Relaxed structures from a DFT study of Mo on Al's site in ScAl7N8 (Cm)

They can include metastable forms and reference structures, such as a clean host or a free molecule. Learned potentials proposed many of the starting structures, and made any amorphous part.

A periodic cell (Al27MoN32Sc4, charge -1, atomic moments summing to 3.2 μB), relaxed in r2SCAN:
64
Lattice="-5.0116 6.3218 5.4805 5.0116 6.3218 -5.4805 -5.0257 6.3218 -5.484" pbc="T T T"
Al 0.004 11.064 -8.199
N -0.662 9.505 -7.451
Al -2.526 9.477 -7.329
Al -2.451 12.642 -7.29
N -0.544 12.642 -7.289
Al -2.525 15.807 -7.329
N 2.068 6.32 -5.475
Al -4.995 9.442 -5.457
Sc -0.007 9.394 -5.503
N -3.048 9.469 -5.47
N 2.073 9.457 -5.473
N -2.961 12.642 -5.471
Al -4.995 15.842 -5.456
N -3.047 15.816 -5.471
Sc -5.037 12.642 -5.392
Al -2.454 11.065 -4.552
Al -2.454 14.219 -4.553
N -5.578 7.94 -4.497
Al -2.478 7.92 -4.486
Al 2.557 7.89 -4.536
N -5.615 10.904 -4.527
N -0.58 11.137 -4.525
N -5.615 14.38 -4.527
N -5.578 17.344 -4.497
N -0.655 7.921 -4.297
Al -4.981 10.999 -2.767
Al 0.006 11.066 -2.763
Al -4.981 14.286 -2.767
N -3.107 4.732 -2.686
N 1.944 4.76 -2.708
Al -5.008 7.898 -2.719
N -3.107 7.908 -2.686
N 1.944 7.88 -2.708
N -3.064 11.036 -2.746
N -3.063 14.248 -2.746
Al 0.042 4.748 -2.637
Al 0.042 7.892 -2.637
N -5.628 12.642 -2.217
N -5.672 9.458 -1.97
N -0.614 12.642 -1.953
Al -7.475 12.642 -1.94
N -0.527 3.128 -1.789
Al -2.437 3.151 -1.811
Al -2.502 6.32 -1.81
N -0.615 6.32 -1.847
Al -2.437 9.489 -1.812
N -0.526 9.512 -1.789
Al -2.511 12.642 -1.847
Mo -5.145 12.642 -0.143
Al -4.981 6.32 0.03
N -3.026 6.32 0.038
N -2.938 9.505 0.007
Sc -5.018 9.568 -0.022
Sc -9.944 12.642 -0.044
N -7.805 12.642 -0.035
Al -2.467 4.7 0.935
Al -2.466 7.941 0.935
Al -2.455 11.072 0.945
N -5.592 7.825 0.955
Al -7.49 11.043 0.994
N -5.666 11.041 1.183
N -3.108 4.733 2.736
Al -5.006 7.896 2.717
N -3.108 7.908 2.736

A periodic cell (Al27MoN32Sc4, charge -3, atomic moments summing to 1.4 μB), relaxed in r2SCAN:
64
Lattice="-5.0116 6.3218 5.4805 5.0116 6.3218 -5.4805 -5.0257 6.3218 -5.484" pbc="T T T"
Al -0.005 11.029 -8.156
N -0.662 9.473 -7.381
Al -2.529 9.474 -7.307
Al -2.457 12.643 -7.318
N -0.558 12.642 -7.293
Al -2.528 15.811 -7.307
Sc 0.065 9.232 -5.462
N -3.086 9.482 -5.473
N 2.159 9.541 -5.484
N -2.9 12.643 -5.478
N -3.087 15.802 -5.474
Al -5.015 9.489 -5.425
Sc -4.97 12.642 -5.404
Al -5.017 15.795 -5.425
Al 2.548 7.945 -4.572
Al -2.414 11.032 -4.574
N -0.543 11.086 -4.553
Al -2.413 14.254 -4.573
Al -2.601 7.852 -4.514
N -5.588 10.979 -4.459
N -5.587 14.305 -4.458
N -5.578 8.043 -4.424
N -5.58 17.242 -4.425
N -0.801 7.811 -4.322
N -3.039 11.026 -2.771
Al 0.04 11.054 -2.786
N -3.04 14.258 -2.771
N -3.133 4.735 -2.658
Al -0.017 4.767 -2.687
N 1.912 4.754 -2.717
Al -5.015 7.934 -2.675
N -3.131 7.906 -2.659
Al -0.017 7.874 -2.689
N 1.912 7.888 -2.719
Al -4.975 11.056 -2.667
Al -4.975 14.229 -2.668
N -0.569 12.642 -2.071
N -5.667 12.643 -1.971
N -5.672 9.49 -1.9
Al -2.449 12.642 -1.919
N -0.519 3.141 -1.797
Al -2.428 3.168 -1.821
Al -2.519 6.32 -1.799
N -0.627 6.321 -1.825
Al -2.426 9.473 -1.822
N -0.517 9.499 -1.799
Al -7.534 12.643 -1.802
Al -4.991 6.321 0.036
N -3.037 6.321 0.049
N -2.849 9.421 -0.005
Sc -4.944 9.732 0.02
N -8.131 12.642 -0.011
Mo -4.619 12.639 -0.032
N -2.457 12.644 -0.043
Sc -0.24 12.643 -0.019
N -5.554 7.876 0.928
Al -2.467 11.019 0.908
Al -2.442 4.744 0.958
Al -2.441 7.897 0.958
Al -7.613 11.109 0.967
N -5.814 11.15 1.161
N -3.084 4.734 2.749
Al -4.971 7.909 2.695
N -3.084 7.907 2.749

A periodic cell (Al27MoN32Sc4, charge -3, atomic moments summing to 2.9 μB), relaxed in r2SCAN:
64
Lattice="-5.0116 6.3218 5.4805 5.0116 6.3218 -5.4805 -5.0257 6.3218 -5.484" pbc="T T T"
Al 0.001 11.027 -8.154
N -0.664 9.47 -7.392
Al -2.531 9.469 -7.304
Al -2.453 12.642 -7.306
N -0.553 12.642 -7.292
Al -2.532 15.816 -7.304
Sc 0.048 9.28 -5.475
N -3.084 9.484 -5.473
N 2.148 9.521 -5.468
N -2.916 12.642 -5.471
N -3.084 15.8 -5.473
Al -5.005 9.493 -5.439
Sc -4.989 12.642 -5.416
Al -5.006 15.791 -5.439
Al -2.423 11.036 -4.567
N -0.552 11.101 -4.552
Al -2.423 14.248 -4.567
Al -2.595 7.862 -4.512
Al 2.582 7.944 -4.53
N -5.589 10.97 -4.472
N -5.588 14.314 -4.472
N -5.555 8.045 -4.429
N -5.555 17.24 -4.429
N -0.801 7.877 -4.341
N -3.044 11.028 -2.763
Al 0.027 11.05 -2.782
N -3.044 14.257 -2.763
N -3.132 4.735 -2.653
N 1.938 4.746 -2.703
Al 0.007 4.787 -2.727
Al -5.011 7.936 -2.674
N -3.132 7.906 -2.653
Al 0.007 7.854 -2.727
N 1.939 7.895 -2.703
Al -4.985 11.064 -2.68
Al -4.985 14.22 -2.68
N -0.576 12.642 -2.056
N -5.705 12.642 -2.021
N -5.676 9.493 -1.912
Al -2.46 12.643 -1.896
Al -2.422 3.17 -1.816
N -0.516 3.152 -1.801
Al -2.512 6.32 -1.803
N -0.625 6.32 -1.846
Al -2.422 9.471 -1.816
N -0.516 9.489 -1.801
Al -7.54 12.642 -1.811
Al -4.985 6.32 0.036
N -3.03 6.32 0.049
N -2.863 9.441 0.012
Sc -4.963 9.682 0.005
N -8.128 12.642 -0.006
Mo -4.623 12.641 -0.026
N -2.482 12.643 -0.004
Sc -0.228 12.642 -0.014
N -5.563 7.861 0.928
Al -2.442 4.738 0.968
Al -2.442 7.902 0.968
Al -2.43 11.019 0.95
Al -7.607 11.1 0.968
N -5.813 11.086 1.139
Al -4.985 7.912 2.698
N -3.101 4.731 2.752
N -3.101 7.91 2.752

A periodic cell (Al27MoN32Sc4, charge -2, atomic moments summing to 0.8 μB), relaxed in r2SCAN:
64
Lattice="-5.0116 6.3218 5.4805 5.0116 6.3218 -5.4805 -5.0257 6.3218 -5.484" pbc="T T T"
Al 0.012 11.075 -8.191
N -0.652 9.526 -7.456
Al -2.509 9.475 -7.332
Al -2.442 12.641 -7.289
N -0.541 12.641 -7.285
Sc -0.017 9.255 -5.502
Al -4.981 9.427 -5.452
N 2.071 9.442 -5.477
N -3.029 9.455 -5.47
N -2.936 12.642 -5.465
N -3.03 15.827 -5.47
Al -4.982 15.854 -5.452
Sc -5.016 12.641 -5.329
Al -2.419 11.051 -4.566
N -0.551 11.101 -4.555
Al -2.419 14.232 -4.565
N -5.573 7.938 -4.486
Al -2.461 7.884 -4.485
Al 2.552 7.87 -4.546
N -5.617 10.88 -4.523
N -5.617 14.401 -4.522
N -5.573 17.344 -4.487
N -0.664 7.841 -4.231
Al -4.963 10.962 -2.771
N -3.045 11.026 -2.767
Al 0.011 11.051 -2.786
Al -4.963 14.319 -2.771
N -3.045 14.256 -2.766
N -3.104 4.741 -2.676
N 1.954 4.762 -2.7
Al -4.999 7.885 -2.711
N -3.103 7.898 -2.675
N 1.954 7.877 -2.7
Al 0.051 4.765 -2.607
Al 0.052 7.873 -2.605
N -5.645 12.641 -2.283
N -5.663 9.433 -1.977
Al -7.501 12.64 -1.952
N -0.607 12.641 -1.995
Al -7.52 9.486 -1.85
N -0.52 3.124 -1.782
Al -2.431 3.154 -1.81
Al -2.481 6.318 -1.796
N -0.594 6.319 -1.768
Al -2.432 9.485 -1.809
N -0.52 9.514 -1.782
Al -2.511 12.641 -1.848
Mo -5.284 12.643 -0.326
Sc -9.982 12.641 -0.06
N -7.849 12.641 -0.058
Al -4.973 6.319 0.029
N -3.02 6.319 0.047
N -2.941 9.517 0.004
Sc -5.029 9.706 -0.022
N -2.916 12.641 -0.015
Al -2.474 4.683 0.927
N -5.562 7.859 0.926
Al -2.474 7.955 0.928
Al -2.46 11.09 0.934
Al -7.472 11.075 0.995
N -5.676 11.12 1.248
N -3.107 4.722 2.725
Al -5.001 7.909 2.695
N -3.107 7.916 2.726

A periodic cell (Al27MoN32Sc4, charge -2, atomic moments summing to 2.3 μB), relaxed in r2SCAN:
64
Lattice="-5.0116 6.3218 5.4805 5.0116 6.3218 -5.4805 -5.0257 6.3218 -5.484" pbc="T T T"
Al 0.015 11.047 -8.163
N -0.672 9.501 -7.415
Al -2.533 9.476 -7.314
Al -2.455 12.643 -7.303
N -0.55 12.642 -7.29
Al -2.533 15.809 -7.313
Sc 0.015 9.287 -5.489
N -3.053 9.473 -5.466
N 2.111 9.486 -5.461
N -2.923 12.642 -5.473
N -3.053 15.812 -5.466
N 2.37 6.321 -5.445
Al -4.986 9.477 -5.433
Sc -4.996 12.642 -5.384
Al -4.985 15.808 -5.433
Al -2.422 11.047 -4.562
Al -2.422 14.238 -4.561
Al -2.54 7.864 -4.497
Al 2.602 7.945 -4.514
N -5.599 10.943 -4.477
N -0.553 11.106 -4.542
N -5.599 14.341 -4.478
N -5.553 8.011 -4.445
N -5.553 17.273 -4.445
N -0.723 7.818 -4.321
N -3.042 11.03 -2.76
Al 0.018 11.057 -2.775
N -3.043 14.255 -2.76
N -3.108 4.733 -2.658
Al 0 4.767 -2.666
N 1.921 4.756 -2.716
Al -4.996 7.915 -2.683
N -3.108 7.908 -2.658
Al 0 7.874 -2.666
N 1.921 7.885 -2.715
Al -4.976 11.022 -2.692
Al -4.977 14.263 -2.692
N -5.693 12.642 -2.087
N -0.6 12.643 -2.021
N -5.683 9.461 -1.935
Al -2.489 12.642 -1.874
N -0.521 3.139 -1.786
Al -2.431 3.156 -1.805
Al -2.503 6.32 -1.79
N -0.617 6.32 -1.818
Al -2.431 9.485 -1.805
N -0.52 9.502 -1.786
Al -7.556 12.642 -1.845
Mo -4.781 12.643 -0.215
Al -4.983 6.32 0.037
N -2.901 9.476 0.019
Sc -4.996 9.675 -0.008
N -8.054 12.643 -0.01
Sc -0.136 12.642 -0.021
N -3.028 6.32 0.054
N -5.564 7.857 0.938
Al -2.455 4.72 0.957
Al -2.455 7.92 0.957
Al -2.409 11.018 0.966
Al -7.551 11.099 0.983
N -5.734 11.145 1.159
N -3.103 4.732 2.748
Al -4.993 7.906 2.705
N -3.103 7.909 2.748

A periodic cell (Al27MoN32Sc4, atomic moments summing to 2.5 μB), relaxed in r2SCAN:
64
Lattice="-5.0116 6.3218 5.4805 5.0116 6.3218 -5.4805 -5.0257 6.3218 -5.484" pbc="T T T"
Al 0.002 11.059 -8.197
N -0.641 9.482 -7.426
Al -2.518 9.475 -7.327
Al -2.446 12.642 -7.29
N -0.54 12.642 -7.289
Al -4.997 9.442 -5.463
Sc -0.008 9.442 -5.472
N -3.041 9.469 -5.466
N 2.06 9.455 -5.477
N -2.965 12.642 -5.473
Al -4.997 15.842 -5.463
N -3.042 15.815 -5.467
Sc -5.04 12.642 -5.417
Al -2.462 11.073 -4.551
Al -2.461 14.212 -4.551
N -5.587 7.939 -4.5
Al -2.482 7.924 -4.482
Al 2.547 7.885 -4.538
N -5.622 10.91 -4.534
N -0.584 11.147 -4.512
N -5.622 14.374 -4.534
N -5.588 17.346 -4.499
N -0.636 7.886 -4.323
Al -4.966 10.989 -2.806
Al -4.966 14.295 -2.806
N -3.106 4.731 -2.693
N 1.953 4.758 -2.707
Al -5.01 7.903 -2.717
N -3.106 7.909 -2.693
N 1.953 7.883 -2.707
N -3.065 11.039 -2.742
Al 0.011 11.07 -2.749
N -3.065 14.245 -2.742
Al 0.053 4.753 -2.64
Al 0.053 7.887 -2.64
N -5.591 12.642 -2.147
N -0.617 6.32 -1.865
N -5.652 9.48 -1.946
Al -7.481 12.642 -1.946
N -0.612 12.642 -1.932
N -0.527 3.136 -1.801
Al -2.439 3.154 -1.814
Al -2.505 6.32 -1.816
Al -7.529 9.487 -1.846
Al -2.438 9.486 -1.814
N -0.526 9.504 -1.8
Al -2.508 12.642 -1.846
Mo -5.218 12.641 -0.129
Al -4.978 6.32 0.027
N -3.028 6.32 0.032
Sc -5.02 9.522 0.008
N -2.951 9.507 0.003
Sc -9.923 12.642 -0.032
N -7.776 12.642 -0.04
N -3.015 12.642 -0.008
Al -2.473 4.702 0.93
Al -2.473 7.939 0.929
Al -2.465 11.078 0.942
N -5.595 7.816 0.968
Al -7.494 11.039 0.998
N -5.649 11.076 1.158
N -3.099 4.736 2.736
Al -5.001 7.892 2.731
N -3.098 7.904 2.736

A periodic cell (Al27MoN32Sc4, charge +2, atomic moments summing to 0.9 μB), relaxed in r2SCAN:
64
Lattice="-5.0116 6.3218 5.4805 5.0116 6.3218 -5.4805 -5.0257 6.3218 -5.484" pbc="T T T"
Al 0.01 11.06 -8.207
N -0.631 9.485 -7.409
Al -2.517 9.478 -7.324
Al -2.439 12.642 -7.299
N -0.531 12.642 -7.297
N 1.915 6.32 -5.474
Al -4.999 9.47 -5.467
N -3.038 9.48 -5.469
Sc -0.009 9.524 -5.479
N 2.051 9.477 -5.483
N -2.973 12.642 -5.487
Al -4.998 15.814 -5.467
N -3.038 15.804 -5.469
Al -2.475 11.085 -4.55
Al -2.474 14.199 -4.55
Al -2.53 7.925 -4.513
Al 2.561 7.939 -4.529
N -5.597 7.964 -4.506
N -5.616 10.948 -4.51
N -0.592 11.164 -4.49
N -5.616 14.335 -4.51
N -5.597 17.32 -4.506
N -0.613 7.82 -4.428
Al -4.963 10.975 -2.79
Al -4.964 14.309 -2.79
N -3.09 4.726 -2.72
Al 0.065 4.747 -2.653
N 1.951 4.753 -2.726
Al -5.001 7.902 -2.726
N -3.09 7.914 -2.72
Al 0.065 7.893 -2.653
N 1.951 7.888 -2.726
N -3.076 11.045 -2.733
Al 0.019 11.079 -2.733
N -3.077 14.239 -2.733
N -0.624 6.32 -1.939
N -5.641 9.477 -1.929
Al -7.505 12.642 -1.89
N -5.546 12.642 -1.918
Al -2.499 12.642 -1.885
N -0.626 12.642 -1.909
Al -2.442 3.16 -1.824
N -0.527 3.153 -1.822
Al -2.515 6.32 -1.837
Al -7.528 9.485 -1.844
Al -2.442 9.481 -1.825
N -0.526 9.488 -1.822
Al -4.977 6.32 0.024
N -3.027 6.32 0.015
Sc -0.018 6.32 0.012
Sc -5.02 9.438 0.002
N -2.96 9.485 -0.002
Sc -9.951 12.642 -0.012
N -7.825 12.642 -0.016
Mo -5.111 12.642 -0.016
Al -2.471 4.726 0.937
Al -2.471 7.914 0.937
N -5.603 7.798 0.99
Al -7.541 11.037 0.967
Al -2.45 11.023 0.952
N -5.624 11.142 1.052
Al -4.993 7.884 2.748
N -3.079 4.749 2.753
N -3.079 7.891 2.753

A periodic cell (Al27MoN32Sc4, charge +3), relaxed in r2SCAN:
64
Lattice="-5.0116 6.3218 5.4805 5.0116 6.3218 -5.4805 -5.0257 6.3218 -5.484" pbc="T T T"
Al 0.043 10.963 -8.256
N -0.642 9.48 -7.414
Al -2.52 9.476 -7.337
Al -2.542 12.621 -7.297
N -0.546 12.649 -7.313
Al -2.635 15.818 -7.31
Al 0.033 6.321 -5.454
N 1.997 6.321 -5.467
N -3.043 9.482 -5.468
Sc -0.002 9.491 -5.49
N 2.079 9.475 -5.477
Al -4.96 9.56 -5.517
N -2.954 12.644 -5.482
Sc -5.033 12.661 -5.47
N -3.022 15.809 -5.466
Al -4.984 15.795 -5.448
Al -2.432 7.888 -4.636
Al 2.441 7.908 -4.552
N -0.582 7.813 -4.491
N -5.61 8.022 -4.473
N -5.603 10.961 -4.486
Al -2.463 11.079 -4.542
N -0.588 11.152 -4.496
Al -2.473 14.21 -4.53
N -5.607 14.324 -4.488
N -5.605 17.299 -4.509
Al -4.955 11.132 -2.767
N -3.086 4.723 -2.723
Al 0.026 4.759 -2.734
N 1.937 4.753 -2.725
Mo -5.004 7.91 -2.737
N -3.119 7.922 -2.727
Al 0.021 7.882 -2.732
N 1.956 7.887 -2.722
N -3.076 11.049 -2.724
Al 0.032 11.085 -2.743
Al -4.988 14.241 -2.731
N -3.083 14.238 -2.728
N -5.645 9.471 -1.98
N -0.627 12.644 -1.955
N -0.627 6.327 -1.933
Al -2.507 12.66 -1.851
Al -2.437 3.142 -1.828
N -0.523 3.159 -1.826
Al -2.476 6.237 -1.793
N -0.507 9.481 -1.823
Al -2.392 9.569 -1.775
Al -7.461 12.647 -1.836
N -5.543 12.639 -1.812
Sc -0.012 12.612 -0.051
N -3.032 6.319 0.019
Sc -5.029 9.511 0.047
N -2.966 9.484 0
N -7.989 12.644 -0.004
Al -4.955 6.321 0.117
Al -2.467 11.05 0.949
Al -7.483 11.086 0.944
Al -2.46 4.718 0.951
N -5.595 7.828 0.984
Al -2.459 7.922 0.955
N -5.603 11.169 0.995
Al -4.97 7.889 2.748
N -3.068 4.752 2.756
N -3.071 7.885 2.756

A periodic cell (Al27MoN32Sc4, charge +1, atomic moments summing to 1.8 μB), relaxed in r2SCAN:
64
Lattice="-5.0116 6.3218 5.4805 5.0116 6.3218 -5.4805 -5.0257 6.3218 -5.484" pbc="T T T"
Al 0.042 10.985 -8.225
N -0.641 9.462 -7.425
Al -2.518 9.474 -7.335
Al -2.485 12.595 -7.279
Al -2.586 15.845 -7.299
N -0.554 12.517 -7.231
N -2.947 6.327 -5.487
Al 0.023 6.324 -5.461
N 1.973 6.316 -5.473
Al -4.962 9.53 -5.51
N -3.028 9.485 -5.471
Sc -0.025 9.493 -5.491
N 2.048 9.493 -5.491
N -2.973 12.643 -5.47
N -3.048 15.81 -5.455
Al -4.997 15.804 -5.445
Al -2.448 7.889 -4.555
Al 2.489 7.916 -4.584
N -5.642 8.021 -4.608
N -0.565 7.813 -4.487
N -5.601 10.966 -4.493
Al -2.471 11.079 -4.534
N -0.597 11.147 -4.476
Al -2.473 14.211 -4.538
N -5.609 14.323 -4.489
N -5.604 17.304 -4.494
N -3.074 4.726 -2.727
N 1.93 4.744 -2.729
Al 0.026 4.764 -2.739
Mo -5.128 7.912 -2.724
N -3.045 7.911 -2.724
Al 0.054 7.882 -2.731
N 2.015 7.885 -2.721
N -3.075 11.048 -2.722
Al -4.967 11.11 -2.749
Al 0.024 11.082 -2.734
Al -4.981 14.242 -2.738
N -3.075 14.238 -2.727
N -0.613 6.328 -1.94
N -5.695 9.594 -1.902
N -0.631 12.645 -1.949
Al -2.438 3.159 -1.831
N -0.524 3.169 -1.842
Al -2.497 6.302 -1.83
Al -2.418 9.498 -1.815
N -0.498 9.478 -1.819
Al -2.51 12.647 -1.846
Al -7.456 12.655 -1.836
N -5.542 12.661 -1.825
N -3.019 6.32 0.022
Sc -0.019 6.332 0.006
Sc -5.006 9.506 0.034
N -2.94 9.486 -0.001
Sc 0.014 12.623 -0.039
Al -4.958 6.3 0.084
Al -2.46 4.721 0.947
Al -2.46 7.919 0.949
Al -7.481 11.082 0.944
Al -2.462 11.055 0.945
N -5.597 7.813 0.977
N -5.603 11.168 0.99
Al -4.984 7.888 2.742
N -3.084 4.77 2.753
N -3.081 7.889 2.753

A periodic cell (Al27MoN32Sc4, charge -1, atomic moments summing to 3.1 μB), relaxed in r2SCAN:
64
Lattice="-5.0116 6.3218 5.4805 5.0116 6.3218 -5.4805 -5.0257 6.3218 -5.484" pbc="T T T"
Al 0.034 11.008 -8.238
N -0.64 9.444 -7.445
Al -2.512 9.475 -7.344
Al -2.485 12.576 -7.271
Al -2.558 15.847 -7.318
N -0.617 12.349 -7.136
N 1.966 6.322 -5.463
Al -4.975 9.538 -5.501
N -3.018 9.497 -5.477
Sc -0.048 9.532 -5.504
N 2.015 9.52 -5.497
N -2.997 12.644 -5.454
Al -4.998 15.806 -5.452
N -3.054 15.802 -5.459
Sc -5.004 6.356 -5.386
N -5.686 8.098 -4.651
Al -2.428 7.891 -4.555
Al 2.507 7.942 -4.578
N -0.538 7.823 -4.517
N -5.604 11.004 -4.516
Al -2.47 11.09 -4.518
Al -2.479 14.208 -4.528
N -5.61 14.321 -4.497
N -5.628 17.269 -4.5
N -0.602 11.164 -4.432
Al 0.021 4.748 -2.777
Al -4.982 11.108 -2.757
N -3.062 4.718 -2.741
N 1.916 4.732 -2.738
N -2.919 7.922 -2.737
Al 0.047 7.882 -2.746
N 1.994 7.874 -2.714
N -3.075 11.059 -2.71
Al 0.021 11.105 -2.698
Al -4.981 14.238 -2.745
N -3.076 14.238 -2.714
Mo -5.047 7.795 -2.646
N -0.602 6.311 -1.968
Al -2.495 6.313 -1.852
N -5.735 9.676 -1.937
N -0.616 12.652 -1.88
Al -2.439 3.167 -1.826
N -0.528 3.184 -1.848
Al -2.411 9.49 -1.818
N -0.487 9.481 -1.818
Al -7.456 12.653 -1.836
N -5.543 12.678 -1.842
Al -2.492 12.651 -1.821
Sc -5.016 9.418 -0.065
N -3.01 6.322 0.016
Sc -0.03 6.342 -0.022
N -2.932 9.485 -0.007
Al -4.99 12.634 0.003
N -7.928 12.651 -0.012
Al -4.975 6.324 0.068
Al -2.465 4.732 0.945
Al -2.465 7.923 0.939
Al -2.473 11.047 0.937
Al -7.458 11.075 0.927
N -5.585 11.138 0.95
N -5.625 7.794 1.031
N -3.098 4.783 2.746
N -3.086 7.889 2.749
Al -4.995 7.883 2.772

A periodic cell (Al27MoN32Sc4, charge -3), relaxed in r2SCAN:
64
Lattice="-5.0116 6.3218 5.4805 5.0116 6.3218 -5.4805 -5.0257 6.3218 -5.484" pbc="T T T"
Al 0.104 11.058 -8.295
N -0.607 9.483 -7.475
Al -2.491 9.526 -7.365
Al -2.697 12.621 -7.304
N -0.885 12.293 -7.123
N 1.976 6.329 -5.469
Al -4.953 9.507 -5.466
N -2.989 9.535 -5.513
N 2.029 9.518 -5.495
Sc -0.036 9.57 -5.524
N -3.106 12.669 -5.455
Al -4.982 15.813 -5.489
N -3.039 15.788 -5.493
Sc -4.967 6.369 -5.288
N -0.538 7.841 -4.597
Al -2.427 7.925 -4.582
N -5.668 8.091 -4.594
Al 2.534 7.945 -4.545
N -5.571 10.979 -4.512
Al -2.463 11.139 -4.549
N -0.573 11.226 -4.458
Al -2.494 14.201 -4.531
N -5.585 14.347 -4.501
N -5.642 17.236 -4.53
N -2.987 4.623 -2.791
Al -0.045 4.74 -2.809
N 1.85 4.731 -2.777
Al -0.077 7.905 -2.788
N -2.851 8.049 -2.82
Al -4.963 11.066 -2.759
Al -4.965 14.248 -2.752
N 1.852 7.906 -2.749
N -3.051 11.105 -2.725
Al 0.036 11.13 -2.701
N -3.068 14.227 -2.704
Mo -5.115 7.442 -2.463
N -0.681 6.312 -2.022
N -5.708 9.612 -1.993
Al -2.731 6.389 -1.919
Al -7.533 9.487 -1.877
N -5.534 12.672 -1.873
Al -2.408 3.144 -1.82
N -0.509 3.177 -1.816
Al -2.417 9.519 -1.849
N -0.496 9.522 -1.834
Al -7.445 12.653 -1.846
Al -2.455 12.66 -1.813
N -0.579 12.66 -1.837
Sc -0.168 6.335 -0.055
Sc -5 9.312 -0.149
Al -4.88 6.41 0.034
N -2.92 9.486 -0.023
Al -4.978 12.627 -0.024
N -7.896 12.651 -0.025
N -2.884 6.308 0.1
Al -2.434 7.947 0.948
Al -2.485 11.046 0.921
Al -7.416 11.051 0.891
N -5.555 11.105 0.885
Al -2.423 4.708 0.97
N -5.643 7.795 1.094
N -3.082 4.776 2.754
Al -4.977 7.889 2.804
N -3.06 7.914 2.758

A periodic cell (Al27MoN32Sc4, charge -3, atomic moments summing to 1.5 μB), relaxed in r2SCAN:
64
Lattice="-5.0116 6.3218 5.4805 5.0116 6.3218 -5.4805 -5.0257 6.3218 -5.484" pbc="T T T"
Al 0.038 10.974 -8.265
N -0.631 9.396 -7.471
Al -2.49 9.493 -7.354
Al -2.351 12.611 -7.295
N -0.553 12.127 -7.001
N -2.94 6.334 -5.477
N 1.968 6.329 -5.465
N -2.987 9.533 -5.486
N 2.008 9.529 -5.496
Al -4.942 9.597 -5.516
Sc -0.063 9.581 -5.526
N -2.981 12.65 -5.473
Al -4.983 15.774 -5.476
N -3.037 15.795 -5.465
Sc -5.054 6.378 -5.244
N -5.658 8.202 -4.691
Al 2.563 7.941 -4.557
N -0.567 7.844 -4.549
Al -2.469 7.903 -4.536
N -5.59 11.067 -4.548
Al -2.443 11.119 -4.52
Al -2.44 14.195 -4.549
N -5.606 14.296 -4.511
N -5.634 17.18 -4.52
N -0.59 11.164 -4.36
N -3.049 4.697 -2.762
Al 0.027 4.758 -2.812
Al 0.033 7.896 -2.783
Al -4.961 11.147 -2.79
Al -4.968 14.217 -2.763
N 1.92 4.749 -2.735
N -3.017 7.912 -2.737
N 1.952 7.917 -2.739
N -3.06 11.082 -2.717
N -3.063 14.232 -2.72
Mo -5.312 7.693 -2.586
Al 0.024 11.103 -2.64
N -0.639 6.32 -2.021
N -5.717 9.753 -2.007
N -0.518 3.214 -1.851
Al -2.55 6.325 -1.87
Al -2.431 3.168 -1.822
Al -7.512 9.502 -1.842
Al -2.467 9.465 -1.828
N -0.524 9.462 -1.817
Al -7.462 12.652 -1.816
N -5.546 12.687 -1.845
Al -2.466 12.657 -1.81
N -0.598 12.652 -1.807
Sc -0.008 6.363 -0.089
Sc -5.073 9.332 -0.149
N -2.998 6.328 0.032
N -2.967 9.478 -0.009
Al -4.988 12.64 -0.005
Al -4.966 6.332 0.116
Al -2.467 7.929 0.94
Al -2.471 11.048 0.941
Al -7.447 11.075 0.914
N -5.578 11.125 0.913
Al -2.456 4.739 0.952
N -5.606 7.776 1.125
N -3.097 4.785 2.762
Al -4.98 7.882 2.834
N -3.074 7.894 2.767

A periodic cell (Al27MoN32Sc4, charge -2, atomic moments summing to 0.7 μB), relaxed in r2SCAN:
64
Lattice="-5.0116 6.3218 5.4805 5.0116 6.3218 -5.4805 -5.0257 6.3218 -5.484" pbc="T T T"
Al 0.037 10.993 -8.259
N -0.635 9.444 -7.452
Al -2.505 9.494 -7.345
Al -2.534 12.574 -7.266
N -0.672 12.291 -7.09
N -2.92 6.344 -5.479
N 1.973 6.339 -5.451
N -2.996 9.531 -5.481
N 2.005 9.539 -5.485
Al -4.96 9.571 -5.486
Sc -0.059 9.567 -5.503
Al -4.99 15.812 -5.467
N -3.042 15.803 -5.467
N -3.018 12.662 -5.444
Sc -5.013 6.409 -5.272
Al 2.542 7.964 -4.555
N -5.675 8.174 -4.628
N -0.541 7.841 -4.54
Al -2.441 7.913 -4.541
N -5.592 11.053 -4.532
Al -2.463 11.12 -4.51
Al -2.469 14.217 -4.518
N -5.61 14.335 -4.494
N -5.636 17.244 -4.511
N -0.596 11.191 -4.399
Al 0.002 4.746 -2.805
Al 0.021 7.895 -2.763
N -2.939 7.96 -2.753
Al -4.973 11.12 -2.769
N -3.058 4.713 -2.747
N 1.896 4.734 -2.746
N 1.969 7.878 -2.71
N -3.064 11.092 -2.707
Al 0.022 11.126 -2.66
Al -4.979 14.239 -2.742
N -3.074 14.25 -2.701
Mo -5.165 7.626 -2.538
N -0.628 6.316 -1.999
N -5.731 9.693 -2.016
Al -2.543 6.356 -1.877
Al -7.536 9.522 -1.855
Al -2.434 3.18 -1.811
N -0.526 3.208 -1.83
Al -2.435 9.492 -1.829
N -0.496 9.488 -1.819
Al -7.462 12.66 -1.821
N -5.545 12.687 -1.843
Al -2.471 12.667 -1.801
N -0.598 12.667 -1.815
Sc -5.038 9.338 -0.165
N -2.997 6.332 0.031
Sc -0.05 6.372 -0.049
N -2.946 9.489 -0.014
Al -4.985 12.636 0
Al -4.963 6.353 0.108
Al -2.468 7.943 0.945
Al -2.482 11.048 0.93
Al -7.443 11.079 0.916
N -5.573 11.115 0.911
Al -2.452 4.746 0.957
N -5.625 7.803 1.097
N -3.101 4.794 2.755
Al -4.99 7.897 2.818
N -3.079 7.903 2.764
